Relaxed structures from a DFT study of vanadium on W's site beside a vacancy of S in free-standing monolayer 2H-WS2

They can include metastable forms and reference structures, such as a clean host or a free molecule. Learned potentials proposed many of the starting structures, and made any amorphous part.

A slab (S71VW35, charge +2, net moment 3 μB), relaxed in r2SCAN+rVV10:
107
Lattice="19.0199 0 0 -9.5099 16.4717 0 0 0 19" pbc="T T F"
S 3.169 1.853 7.902
S 15.85 1.853 7.902
S -1.611 4.588 7.905
S 1.61 4.588 7.905
S -0.001 7.322 7.948
S -6.338 12.797 7.949
S 6.337 12.797 7.949
S 9.509 12.79 7.946
S -7.938 15.532 7.897
S 7.936 15.532 7.897
S -4.75 15.553 7.936
S 4.749 15.552 7.936
S -0.001 1.774 8.029
S 6.342 1.842 7.955
S 9.509 1.835 7.966
S 12.677 1.842 7.955
S 4.763 4.58 7.962
S 7.924 4.58 7.974
S 11.094 4.58 7.974
S 14.256 4.58 7.962
S -3.176 7.324 7.959
S 3.175 7.324 7.959
S 6.344 7.321 7.973
S 9.509 7.316 7.977
S 12.674 7.321 7.972
S -4.755 10.058 7.963
S -1.589 10.067 7.957
S 1.587 10.067 7.958
S 4.754 10.058 7.964
S 7.921 10.057 7.969
S 11.097 10.057 7.968
S -3.166 12.809 7.953
S -0.001 12.809 7.955
S 3.165 12.809 7.953
S -1.586 15.561 7.955
S 1.584 15.561 7.955
W -1.583 2.781 9.435
W 1.582 2.78 9.435
V 9.51 16.382 9.379
W 3.145 0.013 9.461
W 6.33 0.009 9.509
W 9.509 0 9.521
W 12.688 0.009 9.509
W 15.873 0.012 9.461
W 4.736 2.74 9.51
W 7.923 2.746 9.53
W 11.095 2.746 9.53
W 14.282 2.74 9.51
W -3.167 5.489 9.518
W -0.001 5.462 9.484
W 3.166 5.489 9.518
W 6.336 5.493 9.535
W 9.509 5.487 9.54
W 12.683 5.493 9.535
W -4.754 8.232 9.531
W -1.584 8.233 9.516
W 1.583 8.233 9.516
W 4.753 8.232 9.531
W 7.926 8.235 9.538
W 11.092 8.235 9.538
W -6.336 10.978 9.525
W -3.173 10.983 9.522
W -0.001 10.979 9.519
W 3.172 10.983 9.522
W 6.335 10.978 9.525
W 9.509 10.979 9.525
W -7.929 13.734 9.493
W -4.76 13.726 9.506
W -1.584 13.729 9.516
W 1.583 13.729 9.516
W 4.758 13.726 9.506
W 7.928 13.734 9.494
S 3.081 1.832 11.032
S 15.938 1.832 11.032
S -7.986 15.627 10.983
S -4.789 15.572 11.049
S 4.788 15.572 11.049
S 7.984 15.627 10.983
S 6.32 1.828 11.078
S 9.509 1.825 11.09
S 12.698 1.828 11.078
S -1.554 4.535 11.05
S 1.553 4.535 11.05
S 4.742 4.565 11.081
S 7.918 4.572 11.099
S 11.1 4.572 11.099
S 14.276 4.565 11.081
S -3.16 7.314 11.085
S -0.001 7.293 11.064
S 3.158 7.314 11.085
S 6.336 7.322 11.099
S 9.509 7.318 11.103
S 12.682 7.321 11.099
S -4.752 10.067 11.091
S -1.585 10.063 11.081
S 1.584 10.063 11.082
S 4.75 10.067 11.091
S 7.921 10.073 11.093
S 11.097 10.073 11.093
S -6.35 12.828 11.069
S -3.174 12.82 11.078
S -0.001 12.812 11.08
S 3.173 12.82 11.078
S 6.348 12.828 11.069
S 9.509 12.827 11.066
S -1.597 15.561 11.077
S 1.596 15.561 11.077

A slab (S71VW35, charge +2, net moment 1 μB), relaxed in r2SCAN+rVV10:
107
Lattice="19.0199 0 0 -9.5099 16.4717 0 0 0 19" pbc="T T F"
S 3.209 1.857 7.902
S 15.812 1.852 7.899
S -1.63 4.609 7.907
S 1.63 4.603 7.908
S -6.329 12.783 7.945
S 6.33 12.782 7.946
S -7.922 15.49 7.89
S 7.923 15.495 7.89
S -4.756 15.554 7.944
S 4.751 15.553 7.945
S 6.355 1.84 7.958
S 9.508 1.834 7.971
S 12.665 1.842 7.959
S 4.773 4.587 7.969
S 7.93 4.582 7.978
S 11.09 4.579 7.978
S 14.243 4.587 7.971
S -3.183 7.332 7.961
S -0.001 7.317 7.955
S 3.183 7.333 7.96
S 6.349 7.32 7.977
S 9.507 7.315 7.982
S 12.672 7.322 7.978
S 11.097 10.049 7.971
S -4.757 10.057 7.966
S -1.586 10.067 7.959
S 1.588 10.064 7.959
S 4.753 10.057 7.967
S 7.923 10.053 7.971
S -3.165 12.806 7.955
S -0.002 12.81 7.959
S 3.167 12.809 7.955
S 9.508 12.776 7.951
S -1.584 15.562 7.958
S 1.585 15.559 7.959
S 0 1.74 8.374
W 17.334 2.827 9.45
V 9.517 16.244 9.387
W 3.137 0.023 9.466
W 6.332 0.003 9.514
W 12.682 0.012 9.515
W 15.878 0.016 9.466
W 4.766 2.742 9.519
W 11.088 2.744 9.537
W 14.262 2.74 9.519
W 1.684 2.82 9.458
W 7.925 2.751 9.536
W -3.18 5.506 9.527
W 0.002 5.458 9.492
W 3.175 5.51 9.527
W 6.343 5.492 9.542
W 9.514 5.488 9.547
W 12.672 5.498 9.542
W -4.755 8.235 9.536
W -1.59 8.237 9.519
W 1.587 8.231 9.519
W 4.762 8.234 9.535
W 7.925 8.238 9.544
W 11.088 8.229 9.544
W -6.339 10.978 9.529
W -3.174 10.977 9.524
W 0.004 10.977 9.521
W 3.169 10.986 9.525
W 6.334 10.97 9.529
W 9.515 10.967 9.529
W -7.914 13.705 9.497
W -4.757 13.719 9.509
W -1.588 13.733 9.519
W 1.582 13.725 9.52
W 4.766 13.717 9.51
W 7.909 13.718 9.498
W 0.004 16.47 9.527
S -7.977 15.587 11.001
S -4.795 15.57 11.048
S 4.791 15.571 11.048
S 7.978 15.591 11.002
S 3.127 1.829 11.06
S 6.335 1.823 11.089
S 9.508 1.822 11.097
S 12.686 1.827 11.089
S 15.899 1.829 11.057
S -1.575 4.561 11.07
S 1.576 4.561 11.073
S 4.753 4.572 11.089
S 7.924 4.573 11.107
S 11.096 4.571 11.108
S 14.264 4.572 11.089
S -3.166 7.326 11.094
S -0.001 7.292 11.064
S 3.166 7.327 11.094
S 6.34 7.322 11.106
S 9.507 7.318 11.11
S 12.68 7.324 11.106
S -4.753 10.068 11.095
S -1.583 10.064 11.084
S 1.584 10.062 11.084
S 4.749 10.068 11.094
S 7.923 10.071 11.1
S 11.098 10.067 11.099
S -6.34 12.815 11.079
S -3.174 12.817 11.08
S -0.002 12.811 11.082
S 3.175 12.82 11.082
S 6.343 12.814 11.08
S 9.508 12.816 11.066
S -1.596 15.559 11.082
S 1.596 15.556 11.083

A slab (S71VW35, net moment 1 μB), relaxed in r2SCAN+rVV10:
107
Lattice="19.0199 0 0 -9.5099 16.4717 0 0 0 19" pbc="T T F"
S 3.174 1.851 7.901
S 15.846 1.851 7.902
S -1.607 4.573 7.904
S 1.607 4.574 7.903
S 0 7.319 7.944
S -6.34 12.801 7.945
S 6.339 12.801 7.945
S 9.509 12.797 7.947
S -7.952 15.534 7.902
S 7.951 15.534 7.902
S -4.76 15.557 7.937
S 4.758 15.556 7.937
S -0.001 1.765 8.014
S 6.34 1.838 7.954
S 9.51 1.835 7.966
S 12.68 1.838 7.954
S 4.761 4.58 7.96
S 7.926 4.578 7.972
S 11.093 4.578 7.972
S 14.258 4.579 7.96
S -3.176 7.319 7.956
S 3.176 7.319 7.956
S 6.342 7.32 7.97
S 9.509 7.319 7.976
S 12.677 7.32 7.97
S -4.757 10.061 7.963
S -1.587 10.065 7.955
S 1.586 10.065 7.955
S 4.757 10.062 7.963
S 7.925 10.059 7.967
S 11.094 10.06 7.966
S -3.171 12.809 7.953
S -0.001 12.812 7.956
S 3.17 12.809 7.953
S -1.586 15.56 7.955
S 1.585 15.56 7.955
W -1.58 2.758 9.434
W 1.58 2.759 9.432
V 9.509 16.397 9.392
W 3.135 0.021 9.463
W 6.329 0.004 9.509
W 9.51 0 9.521
W 12.689 0.004 9.51
W 15.884 0.021 9.463
W 4.741 2.743 9.509
W 7.919 2.745 9.528
W 11.1 2.745 9.529
W 14.279 2.744 9.51
W -3.162 5.484 9.514
W 0 5.459 9.48
W 3.161 5.484 9.514
W 6.337 5.49 9.532
W 9.51 5.489 9.537
W 12.682 5.49 9.532
W -4.753 8.232 9.528
W -1.586 8.229 9.513
W 1.585 8.229 9.513
W 4.752 8.232 9.528
W 7.923 8.236 9.535
W 11.096 8.236 9.535
W -6.341 10.983 9.523
W -3.171 10.981 9.52
W -0.001 10.979 9.517
W 3.17 10.981 9.52
W 6.34 10.983 9.524
W 9.51 10.981 9.524
W -7.926 13.732 9.496
W -4.765 13.729 9.506
W -1.589 13.728 9.516
W 1.587 13.728 9.516
W 4.764 13.728 9.506
W 7.925 13.733 9.496
S 3.09 1.831 11.035
S 15.93 1.83 11.036
S -1.552 4.524 11.046
S 1.551 4.524 11.045
S -7.995 15.625 10.989
S -4.797 15.575 11.049
S 4.796 15.575 11.049
S 7.994 15.625 10.989
S 6.319 1.826 11.079
S 9.51 1.826 11.088
S 12.701 1.825 11.079
S 4.741 4.566 11.081
S 7.92 4.571 11.096
S 11.099 4.571 11.096
S 14.278 4.566 11.081
S -3.16 7.309 11.082
S 0 7.289 11.059
S 3.159 7.31 11.082
S 6.334 7.32 11.096
S 9.509 7.321 11.099
S 12.685 7.32 11.096
S -4.753 10.069 11.086
S -1.583 10.06 11.079
S 1.582 10.06 11.078
S 4.752 10.069 11.087
S 7.924 10.074 11.091
S 11.095 10.074 11.092
S -6.349 12.829 11.074
S -3.179 12.819 11.076
S -0.001 12.813 11.077
S 3.177 12.819 11.076
S 6.349 12.829 11.074
S 9.509 12.831 11.067
S -1.597 15.559 11.077
S 1.595 15.559 11.077

A slab (S71VW35, net moment 3 μB), relaxed in r2SCAN+rVV10:
107
Lattice="19.0199 0 0 -9.5099 16.4717 0 0 0 19" pbc="T T F"
S 15.847 1.834 7.925
S 3.172 1.853 7.932
S -1.609 4.624 7.901
S 1.61 4.576 7.926
S 9.515 12.788 7.947
S -7.885 15.509 7.877
S 7.886 15.524 7.9
S -0.008 1.775 8.031
S 6.341 1.839 7.981
S 9.508 1.836 7.993
S 12.676 1.839 7.977
S 4.761 4.579 7.986
S 7.925 4.577 7.998
S 11.092 4.577 7.997
S 14.256 4.582 7.977
S -3.179 7.332 7.976
S 0.004 7.335 7.962
S 3.176 7.319 7.978
S 6.341 7.316 7.994
S 9.509 7.315 7.996
S 12.677 7.32 7.99
S -4.752 10.062 7.982
S -1.585 10.071 7.977
S 1.586 10.068 7.978
S 4.751 10.055 7.982
S 7.922 10.053 7.982
S 11.098 10.054 7.983
S -6.324 12.789 7.96
S -3.163 12.809 7.976
S -0.001 12.812 7.98
S 3.161 12.804 7.974
S 6.327 12.787 7.957
S 4.726 15.545 7.952
S -4.739 15.555 7.956
S -1.582 15.56 7.981
S 1.577 15.559 7.982
V 9.572 16.334 9.345
W -1.569 2.84 9.426
W 3.156 0.013 9.48
W 6.335 0.003 9.536
W 9.508 0.002 9.55
W 12.682 0.006 9.534
W 4.741 2.744 9.536
W 14.285 2.743 9.524
W 1.564 2.769 9.462
W -3.164 5.494 9.53
W 0.001 5.477 9.497
W 3.159 5.487 9.539
W -4.755 8.237 9.549
W -1.584 8.237 9.534
W 1.587 8.234 9.535
W -6.336 10.979 9.541
W -3.169 10.982 9.543
W 0 10.981 9.542
W 3.169 10.979 9.543
W 6.336 10.976 9.539
W 9.51 10.98 9.534
W -7.92 13.721 9.496
W -4.756 13.727 9.526
W -1.585 13.728 9.543
W 1.585 13.726 9.542
W 4.754 13.722 9.524
W 7.924 13.729 9.491
W 6.336 16.455 9.48
W 7.919 2.746 9.556
W 11.099 2.744 9.554
W 6.336 5.49 9.558
W 9.509 5.489 9.562
W 12.684 5.492 9.553
W 4.751 8.231 9.551
W 7.924 8.234 9.556
W 11.095 8.234 9.555
S 15.957 1.834 11.025
S -7.978 15.616 11.007
S 7.985 15.616 10.978
S 3.085 1.829 11.054
S 6.318 1.826 11.106
S 9.51 1.829 11.116
S 12.707 1.83 11.101
S 1.545 4.533 11.072
S -1.547 4.554 11.074
S 4.738 4.566 11.106
S 7.92 4.573 11.123
S 11.102 4.573 11.119
S 14.283 4.566 11.098
S -3.161 7.316 11.101
S 0.001 7.3 11.081
S 3.158 7.312 11.107
S 6.335 7.321 11.119
S 9.51 7.322 11.122
S 12.685 7.321 11.117
S -4.753 10.07 11.109
S -1.583 10.062 11.103
S 1.584 10.062 11.103
S 4.753 10.067 11.108
S 7.926 10.076 11.106
S 11.094 10.075 11.107
S -6.35 12.827 11.086
S -3.177 12.818 11.1
S 0 12.811 11.105
S 3.176 12.814 11.101
S 6.354 12.825 11.082
S 9.514 12.834 11.069
S -4.786 15.571 11.073
S -1.595 15.558 11.106
S 1.592 15.558 11.104
S 4.773 15.561 11.075

A slab (S71VW35, charge +1, net moment 2 μB), relaxed in r2SCAN+rVV10:
107
Lattice="19.0199 0 0 -9.5099 16.4717 0 0 0 19" pbc="T T F"
S 3.176 1.855 7.899
S 15.844 1.854 7.899
S -1.609 4.581 7.904
S 1.609 4.581 7.904
S 0 7.321 7.946
S -6.33 12.794 7.949
S 6.33 12.795 7.949
S -7.946 15.532 7.911
S 7.947 15.532 7.912
S -4.751 15.556 7.939
S 4.752 15.556 7.939
S 0 1.783 8.012
S 6.342 1.839 7.956
S 9.51 1.837 7.967
S 12.678 1.839 7.956
S 4.764 4.582 7.961
S 7.928 4.579 7.973
S 11.092 4.579 7.973
S 14.256 4.582 7.961
S -3.177 7.321 7.957
S 3.177 7.321 7.958
S 6.343 7.32 7.972
S 9.51 7.319 7.979
S 12.677 7.319 7.972
S -4.754 10.06 7.965
S -1.585 10.063 7.956
S 1.586 10.064 7.956
S 4.755 10.06 7.966
S 7.926 10.058 7.97
S 11.094 10.058 7.97
S -3.166 12.807 7.953
S 0.001 12.811 7.956
S 3.167 12.807 7.954
S 9.51 12.799 7.954
S -1.582 15.559 7.954
S 1.583 15.559 7.955
W -1.584 2.764 9.431
W 1.584 2.763 9.431
V 9.511 16.424 9.389
W 3.138 0.018 9.461
W 6.336 0.004 9.509
W 9.51 0.002 9.521
W 12.684 0.004 9.509
W 15.882 0.018 9.461
W 4.741 2.745 9.51
W 7.92 2.745 9.529
W 11.1 2.746 9.529
W 14.279 2.745 9.51
W -3.163 5.487 9.515
W 0 5.462 9.48
W 3.163 5.486 9.516
W 6.34 5.49 9.534
W 9.51 5.49 9.539
W 12.68 5.49 9.533
W -4.753 8.233 9.53
W -1.586 8.229 9.514
W 1.587 8.229 9.515
W 4.753 8.233 9.53
W 7.922 8.234 9.538
W 11.098 8.235 9.538
W -3.166 10.979 9.521
W 0 10.979 9.518
W 3.167 10.979 9.521
W 6.341 10.978 9.526
W 9.51 10.986 9.526
W 12.679 10.978 9.525
W -7.911 13.728 9.497
W -4.757 13.729 9.506
W -1.587 13.727 9.516
W 1.587 13.727 9.516
W 4.758 13.729 9.507
W 7.912 13.728 9.497
S 3.09 1.832 11.031
S 15.93 1.832 11.031
S -1.552 4.526 11.043
S 1.552 4.526 11.043
S -7.986 15.623 10.979
S -4.789 15.576 11.046
S 4.79 15.576 11.047
S 7.989 15.624 10.979
S 6.321 1.826 11.077
S 9.51 1.827 11.088
S 12.7 1.826 11.078
S 4.743 4.567 11.08
S 7.921 4.57 11.098
S 11.099 4.571 11.098
S 14.277 4.567 11.08
S -3.16 7.311 11.083
S 0 7.29 11.061
S 3.16 7.311 11.084
S 6.334 7.319 11.098
S 9.51 7.321 11.101
S 12.686 7.319 11.098
S -4.75 10.068 11.087
S -1.581 10.059 11.08
S 1.581 10.059 11.081
S 4.75 10.068 11.088
S 7.925 10.072 11.093
S 11.096 10.072 11.092
S -6.339 12.825 11.072
S -3.173 12.817 11.077
S 0 12.812 11.078
S 3.174 12.817 11.077
S 6.34 12.825 11.073
S 9.51 12.835 11.063
S -1.593 15.558 11.077
S 1.593 15.558 11.078

A slab (S71VW35, charge +1), relaxed in r2SCAN+rVV10:
107
Lattice="19.0199 0 0 -9.5099 16.4717 0 0 0 19" pbc="T T F"
S 3.211 1.853 7.899
S 15.808 1.853 7.9
S -1.63 4.606 7.905
S 1.629 4.606 7.905
S -6.328 12.781 7.943
S 6.327 12.781 7.944
S -7.925 15.49 7.892
S 7.925 15.491 7.893
S -4.754 15.554 7.943
S 4.753 15.554 7.944
S 6.355 1.839 7.956
S 9.51 1.835 7.97
S 12.664 1.839 7.957
S 4.775 4.588 7.969
S 7.931 4.58 7.977
S 11.088 4.58 7.977
S 14.244 4.588 7.969
S -3.185 7.333 7.958
S 0 7.32 7.953
S 3.184 7.333 7.959
S 6.347 7.321 7.975
S 9.509 7.317 7.981
S 12.672 7.321 7.975
S -4.756 10.059 7.966
S -1.586 10.066 7.957
S 1.586 10.066 7.958
S 4.755 10.06 7.967
S 7.924 10.051 7.97
S 11.095 10.051 7.969
S -3.167 12.807 7.954
S 0 12.811 7.958
S 3.167 12.807 7.955
S 9.509 12.778 7.951
S -1.584 15.559 7.956
S 1.583 15.559 7.957
S 0 1.742 8.37
V 9.51 16.25 9.388
W 3.139 0.019 9.465
W 6.337 0.006 9.513
W 9.51 -0.001 9.526
W 12.682 0.006 9.514
W 15.88 0.019 9.465
W 4.764 2.743 9.517
W 7.926 2.747 9.535
W 11.093 2.747 9.535
W 14.255 2.743 9.518
W 1.685 2.821 9.45
W 17.334 2.821 9.45
W -3.176 5.508 9.524
W 0 5.459 9.489
W 3.175 5.507 9.525
W 6.348 5.495 9.54
W 9.509 5.49 9.545
W 12.671 5.495 9.54
W -1.591 8.234 9.518
W 1.59 8.234 9.518
W 4.758 8.236 9.535
W 7.925 8.234 9.542
W 11.094 8.234 9.542
W 14.261 8.236 9.534
W -3.169 10.981 9.523
W 0 10.979 9.52
W 3.168 10.981 9.524
W 6.339 10.974 9.529
W 9.509 10.968 9.528
W 12.68 10.974 9.528
W -7.908 13.708 9.497
W -4.761 13.719 9.508
W -1.588 13.728 9.519
W 1.587 13.728 9.519
W 4.761 13.719 9.509
W 7.908 13.708 9.498
S -7.977 15.585 11
S -4.793 15.571 11.047
S 4.792 15.572 11.048
S 7.977 15.586 11.001
S 3.127 1.829 11.056
S 6.334 1.824 11.088
S 9.51 1.824 11.096
S 12.685 1.824 11.089
S 15.893 1.829 11.057
S -1.574 4.56 11.069
S 1.573 4.56 11.069
S 4.754 4.573 11.087
S 7.925 4.572 11.106
S 11.094 4.572 11.106
S 14.265 4.573 11.087
S -3.168 7.326 11.093
S -0.001 7.293 11.061
S 3.167 7.326 11.093
S 6.338 7.322 11.106
S 9.51 7.32 11.108
S 12.681 7.323 11.105
S -4.752 10.069 11.093
S -1.583 10.063 11.084
S 1.582 10.063 11.085
S 4.751 10.069 11.094
S 7.924 10.068 11.1
S 11.095 10.068 11.099
S -6.339 12.813 11.08
S -3.176 12.818 11.08
S -0.001 12.813 11.081
S 3.175 12.818 11.081
S 6.339 12.813 11.081
S 9.51 12.817 11.066
S -1.595 15.557 11.082
S 1.594 15.557 11.083

A slab (S71VW35, charge +1, net moment 4 μB), relaxed in r2SCAN+rVV10:
107
Lattice="19.0199 0 0 -9.5099 16.4717 0 0 0 19" pbc="T T F"
S 3.165 1.847 7.933
S 15.854 1.847 7.934
S -1.613 4.611 7.913
S 1.611 4.611 7.913
S 9.51 12.782 7.936
S -7.869 15.514 7.88
S 7.868 15.514 7.881
S -0.001 1.789 8.037
S 6.341 1.842 7.979
S 9.509 1.836 7.991
S 12.677 1.842 7.979
S 4.762 4.58 7.981
S 7.925 4.577 7.995
S 11.094 4.577 7.995
S 14.257 4.58 7.981
S -3.179 7.329 7.976
S -0.001 7.338 7.963
S 3.178 7.329 7.976
S 6.343 7.317 7.988
S 9.509 7.312 7.991
S 12.676 7.317 7.988
S 7.92 10.05 7.975
S 11.099 10.05 7.975
S -4.75 10.057 7.976
S -1.586 10.071 7.975
S 1.585 10.071 7.974
S 4.749 10.057 7.976
S -6.322 12.783 7.954
S -3.159 12.806 7.971
S -0.001 12.813 7.977
S 3.158 12.806 7.971
S 6.32 12.783 7.954
S -4.724 15.548 7.952
S 4.723 15.548 7.952
S -1.579 15.561 7.981
S 1.578 15.561 7.981
V 9.511 16.316 9.318
W 6.338 0.008 9.534
W 9.509 0.003 9.549
W 12.681 0.008 9.534
W 4.734 2.741 9.531
W 14.285 2.741 9.531
W -1.564 2.831 9.452
W 1.563 2.83 9.452
W -3.166 5.495 9.536
W -0.001 5.481 9.498
W 3.165 5.495 9.536
W -4.756 8.235 9.547
W -1.587 8.239 9.533
W 1.586 8.24 9.533
W 4.755 8.235 9.547
W -6.335 10.972 9.534
W -3.171 10.981 9.54
W -0.001 10.982 9.54
W 3.169 10.981 9.54
W 6.334 10.972 9.534
W 9.509 10.978 9.526
W -7.924 13.723 9.483
W -4.752 13.722 9.521
W -1.584 13.727 9.541
W 1.583 13.727 9.541
W 4.751 13.723 9.521
W 7.923 13.722 9.482
W -6.337 16.459 9.479
W 6.336 16.458 9.479
W 7.921 2.746 9.554
W 11.098 2.746 9.554
W 6.336 5.492 9.554
W 9.509 5.489 9.56
W 12.683 5.492 9.554
W 7.926 8.233 9.551
W 11.093 8.233 9.551
S 3.067 1.832 11.035
S 15.953 1.831 11.035
S -7.978 15.612 10.979
S 7.977 15.611 10.979
S 6.316 1.829 11.104
S 9.509 1.829 11.117
S 12.702 1.829 11.104
S -1.549 4.56 11.078
S 1.548 4.559 11.078
S 4.74 4.568 11.101
S 7.919 4.574 11.12
S 11.1 4.574 11.12
S 14.279 4.568 11.101
S -3.163 7.321 11.103
S 0 7.307 11.081
S 3.162 7.32 11.103
S 6.337 7.323 11.116
S 9.509 7.322 11.119
S 12.682 7.323 11.116
S -4.754 10.069 11.107
S -1.585 10.065 11.102
S 1.584 10.065 11.102
S 4.753 10.069 11.107
S 7.926 10.074 11.101
S 11.093 10.074 11.101
S -6.354 12.823 11.075
S -3.176 12.815 11.099
S -0.001 12.811 11.105
S 3.175 12.815 11.099
S 6.353 12.823 11.075
S 9.509 12.83 11.06
S -4.773 15.561 11.073
S -1.593 15.558 11.104
S 1.592 15.558 11.104
S 4.772 15.561 11.073

A slab (S71VW35, charge +1, net moment 2 μB), relaxed in HSE06:
107
Lattice="18.9535 0 0 -9.4768 16.4142 0 0 0 19" pbc="T T F"
S 3.167 1.852 7.904
S 15.786 1.852 7.904
S -1.607 4.565 7.908
S 1.607 4.565 7.908
S -7.916 15.479 7.93
S -4.731 15.504 7.944
S 4.731 15.504 7.945
S 7.916 15.479 7.931
S 0 1.789 8.01
S 6.321 1.834 7.959
S 9.477 1.832 7.97
S 12.632 1.834 7.959
S 4.748 4.567 7.964
S 7.9 4.565 7.975
S 11.053 4.565 7.975
S 14.205 4.567 7.965
S -3.166 7.296 7.961
S 0 7.294 7.95
S 3.166 7.296 7.96
S 6.321 7.296 7.975
S 9.477 7.296 7.981
S 12.632 7.295 7.975
S -4.738 10.024 7.969
S -1.58 10.028 7.959
S 1.58 10.029 7.959
S 4.737 10.025 7.969
S 7.899 10.026 7.973
S 11.055 10.025 7.973
S -6.3 12.747 7.952
S 6.3 12.748 7.952
S -3.152 12.763 7.957
S 0 12.766 7.96
S 3.152 12.763 7.957
S 9.477 12.764 7.965
S -1.576 15.506 7.957
S 1.576 15.506 7.957
W -1.586 2.756 9.433
W 1.586 2.756 9.432
V 9.477 16.39 9.404
W 3.131 0.02 9.466
W 6.317 0.006 9.51
W 9.477 0.002 9.521
W 12.636 0.006 9.51
W 15.822 0.02 9.466
W 4.727 2.737 9.51
W 7.893 2.739 9.529
W 11.06 2.739 9.529
W 14.226 2.737 9.511
W 0 5.44 9.481
W -3.155 5.468 9.516
W 3.154 5.469 9.515
W 6.319 5.473 9.532
W 9.477 5.472 9.538
W 12.634 5.473 9.533
W -4.737 8.203 9.53
W -1.581 8.2 9.514
W 1.581 8.2 9.514
W 4.737 8.203 9.529
W 7.895 8.208 9.537
W 11.058 8.208 9.537
W -3.155 10.942 9.521
W 0 10.94 9.517
W 3.155 10.942 9.521
W 6.318 10.94 9.526
W 12.635 10.939 9.526
W 9.477 10.951 9.528
W -7.866 13.676 9.501
W -4.736 13.681 9.508
W -1.58 13.681 9.516
W 1.58 13.681 9.516
W 4.736 13.681 9.508
W 7.866 13.675 9.502
S 3.086 1.83 11.033
S 15.868 1.83 11.034
S -1.551 4.514 11.04
S 1.551 4.514 11.04
S -4.766 15.522 11.045
S 4.766 15.522 11.046
S -7.947 15.562 10.978
S 7.947 15.562 10.978
S 6.302 1.821 11.075
S 9.476 1.823 11.084
S 12.651 1.821 11.075
S 4.729 4.553 11.077
S 7.894 4.557 11.094
S 11.059 4.557 11.094
S 14.225 4.554 11.078
S -3.149 7.287 11.08
S 0 7.264 11.056
S 3.149 7.287 11.08
S 6.313 7.295 11.094
S 9.477 7.297 11.096
S 12.64 7.295 11.094
S -4.732 10.031 11.083
S -1.576 10.024 11.076
S 1.575 10.024 11.076
S 4.732 10.031 11.083
S 7.897 10.038 11.09
S 11.057 10.038 11.09
S -6.306 12.775 11.073
S -3.159 12.773 11.074
S 0 12.768 11.074
S 3.159 12.773 11.074
S 6.306 12.775 11.074
S 9.477 12.796 11.06
S -1.586 15.505 11.075
S 1.585 15.505 11.075

A slab (S71VW35, charge +1), relaxed in HSE06:
107
Lattice="18.9535 0 0 -9.4768 16.4142 0 0 0 19" pbc="T T F"
S 3.201 1.85 7.905
S 15.751 1.851 7.906
S -1.627 4.585 7.909
S 1.626 4.584 7.908
S -6.306 12.738 7.947
S 6.306 12.739 7.947
S -7.904 15.438 7.899
S 7.903 15.439 7.898
S -4.741 15.502 7.948
S 4.74 15.503 7.948
S 6.334 1.832 7.96
S 9.477 1.829 7.974
S 12.62 1.832 7.961
S 4.759 4.572 7.972
S 7.903 4.564 7.979
S 11.05 4.564 7.98
S 14.194 4.571 7.973
S -3.173 7.306 7.962
S 0 7.291 7.957
S 3.173 7.306 7.961
S 6.325 7.296 7.977
S 9.477 7.292 7.983
S 12.628 7.295 7.978
S -4.739 10.024 7.97
S -1.581 10.03 7.96
S 1.58 10.03 7.959
S 4.739 10.025 7.968
S 7.897 10.017 7.971
S 11.056 10.017 7.972
S 9.477 12.735 7.955
S -3.157 12.763 7.957
S 0 12.767 7.961
S 3.157 12.763 7.957
S -1.578 15.505 7.96
S 1.579 15.505 7.96
S -0.001 1.722 8.354
W 1.676 2.804 9.449
W 17.277 2.805 9.45
V 9.477 16.183 9.393
W 3.124 0.023 9.467
W 6.314 0.005 9.512
W 9.477 -0.001 9.524
W 12.639 0.005 9.513
W 15.829 0.023 9.468
W 4.749 2.734 9.517
W 7.898 2.737 9.534
W 11.055 2.737 9.535
W 14.204 2.734 9.519
W 0 5.436 9.489
W -3.165 5.488 9.524
W 3.165 5.487 9.522
W 6.326 5.476 9.538
W 9.477 5.47 9.543
W 12.627 5.476 9.539
W -1.584 8.204 9.517
W 1.584 8.204 9.516
W 4.741 8.207 9.532
W 7.897 8.205 9.54
W 11.056 8.206 9.54
W 14.212 8.207 9.533
W -3.158 10.942 9.522
W 0 10.94 9.518
W 3.158 10.942 9.521
W 6.317 10.937 9.526
W 9.477 10.931 9.527
W 12.636 10.936 9.527
W -7.88 13.662 9.498
W -4.745 13.672 9.508
W -1.582 13.68 9.517
W 1.582 13.68 9.517
W 4.745 13.672 9.507
W 7.88 13.663 9.497
S -7.952 15.528 10.999
S -4.778 15.518 11.042
S 4.778 15.518 11.043
S 7.953 15.529 10.998
S 3.121 1.825 11.053
S 6.314 1.817 11.084
S 9.476 1.817 11.09
S 12.639 1.817 11.085
S 15.833 1.825 11.054
S -1.571 4.544 11.063
S 1.571 4.543 11.062
S 4.739 4.558 11.082
S 7.897 4.556 11.1
S 11.056 4.556 11.101
S 14.214 4.559 11.083
S -3.156 7.301 11.088
S 0 7.265 11.055
S 3.156 7.3 11.087
S 6.316 7.297 11.099
S 9.476 7.296 11.102
S 12.637 7.298 11.1
S -4.734 10.035 11.087
S -1.576 10.027 11.078
S 1.576 10.027 11.077
S 4.734 10.034 11.086
S 7.896 10.034 11.093
S 11.057 10.034 11.093
S -6.316 12.768 11.076
S -3.164 12.773 11.075
S 0 12.767 11.074
S 3.164 12.773 11.074
S 6.316 12.769 11.075
S 9.477 12.772 11.061
S -1.589 15.502 11.077
S 1.588 15.502 11.077
